Relaxed crystal structures

OH3F (R3m), relaxed in PBE:
{"group": "R3m", "cell": {"a": 4.145, "c": 9.564}, "sites": [["O", "3a", 0, 0, 0], ["F", "3a", 0, 0, 0.5992], ["H", "9b", -0.1376, -0.2752, -0.0323]]}

Li2OH3F3 (Cmc21), relaxed in PBE:
{"group": "Cmc2_1", "cell": {"a": 10.24, "b": 6.112, "c": 5.379}, "sites": [["Li", "8b", 0.179, 0.8575, 0], ["F", "8b", 0.2081, 0.8551, 0.3508], ["F", "4a", 0, 0.1869, 0.436], ["O", "4a", 0, 0.3128, 0.0138], ["H", "4a", 0, 0.2623, 0.2075], ["H", "8b", 0.0807, 0.2446, -0.0665]]}

H3BOF4 (R3), relaxed in PBE:
{"group": "R3", "cell": {"a": 5.636, "c": 13.404}, "sites": [["O", "3a", 0, 0, 0], ["B", "3a", 0, 0, 0.557], ["F", "3a", 0, 0, 0.4549], ["F", "9b", 0.4535, 0.0785, -0.0708], ["H", "9b", 0.1837, 0.0339, -0.0258]]}

(H3O)CaF3 (R3c), relaxed in PBE:
{"group": "R3c", "cell": {"a": 6.321, "c": 14.501}, "sites": [["Ca", "6a", 0, 0, 0], ["O", "6a", 0, 0, 0.2863], ["F", "18b", 0.3754, -0.0173, 0.2594], ["H", "18b", 0.1533, -0.0112, 0.269]]}

(H3O)YF4 (Cc), relaxed in PBE:
{"group": "Cc", "cell": {"a": 8.846, "b": 9.361, "c": 6.33, "beta": 133.56}, "sites": [["Y", "4a", 0, -0.125, 0], ["F", "4a", 0.1725, -0.0851, 0.4833], ["F", "4a", -0.1043, 0.0685, 0.0763], ["F", "4a", 0.3286, -0.1757, 0.1884], ["F", "4a", 0.152, -0.3469, 0.249], ["O", "4a", 0.4866, -0.0924, 0.0084], ["H", "4a", 0.3626, -0.0892, 0.784], ["H", "4a", 0.4251, -0.1291, 0.0889], ["H", "4a", 0.5458, 0.0067, 0.0917]]}

(H3O)YF4 (Cc), relaxed in PBE:
{"group": "Cc", "cell": {"a": 8.599, "b": 8.76, "c": 7.961, "beta": 139.65}, "sites": [["Y", "4a", 0, -0.1079, 0], ["F", "4a", 0.2435, -0.1029, 0.6995], ["F", "4a", -0.0543, 0.0058, 0.202], ["F", "4a", 0.3841, -0.1858, 0.23], ["F", "4a", 0.1351, -0.3057, 0.2556], ["O", "4a", 0.6198, -0.1354, 1.1679], ["H", "4a", 0.4802, -0.1079, 0.9726], ["H", "4a", 0.5324, -0.1496, 0.2107], ["H", "4a", 0.6749, -0.2448, 1.1768]]}

(H3O)LuF4 (Cc), relaxed in PBE:
{"group": "Cc", "cell": {"a": 8.511, "b": 8.651, "c": 7.842, "beta": 139.55}, "sites": [["Lu", "4a", 0, -0.1088, 0], ["F", "4a", 0.2412, -0.1006, 0.6953], ["F", "4a", -0.0549, 0.0061, 0.2006], ["F", "4a", 0.3814, -0.1864, 0.2282], ["F", "4a", 0.1367, -0.3051, 0.2584], ["O", "4a", 0.6222, -0.1337, 0.1684], ["H", "4a", 0.4818, -0.1051, 0.9712], ["H", "4a", 0.5341, -0.148, 0.2116], ["H", "4a", 0.6755, -0.2449, 0.1751]]}

KF·2H2O (Pmc21), relaxed in PBE:
{"group": "Pmc2_1", "cell": {"a": 4.175, "b": 5.225, "c": 8.874}, "sites": [["K", "2a", 0, 0.1054, 0], ["F", "2b", 0.5, 0.4112, -0.1179], ["O", "2a", 0, 0.7015, -0.2122], ["O", "2b", 0.5, -0.2098, 0.098], ["H", "4c", 0.1872, 0.5969, -0.1822], ["H", "2b", 0.5, -0.3592, 0.0299], ["H", "2b", 0.5, -0.2818, 0.2011]]}
